Relaxed crystal structures

MnFe3P2 (Pm), relaxed in r2SCAN:
{"group": "Pm", "cell": {"a": 5.935, "b": 3.307, "c": 10.41, "beta": 90.15}, "sites": [["Mn", "1a", 0, 0, 0], ["Mn", "1a", 0.0954, 0, 0.7069], ["Mn", "1a", 0.5026, 0, 0.5013], ["Fe", "1a", 0.0972, 0, 0.288], ["Fe", "1a", 0.5932, 0, 0.2095], ["Fe", "1a", 0.5995, 0, 0.791], ["Fe", "1b", 0.1571, 0.5, 0.4971], ["Fe", "1b", 0.274, 0.5, 0.1279], ["Fe", "1b", 0.274, 0.5, 0.8707], ["Fe", "1b", 0.6564, 0.5, 0.9999], ["Fe", "1b", 0.7734, 0.5, 0.3695], ["Fe", "1b", 0.7728, 0.5, 0.6265], ["P", "1a", 0.4166, 0, 0.9978], ["P", "1a", 0.9181, 0, 0.497], ["P", "1b", 0.3931, 0.5, 0.337], ["P", "1b", 0.3921, 0.5, 0.663], ["P", "1b", 0.8917, 0.5, 0.1622], ["P", "1b", 0.8927, 0.5, 0.8363]]}
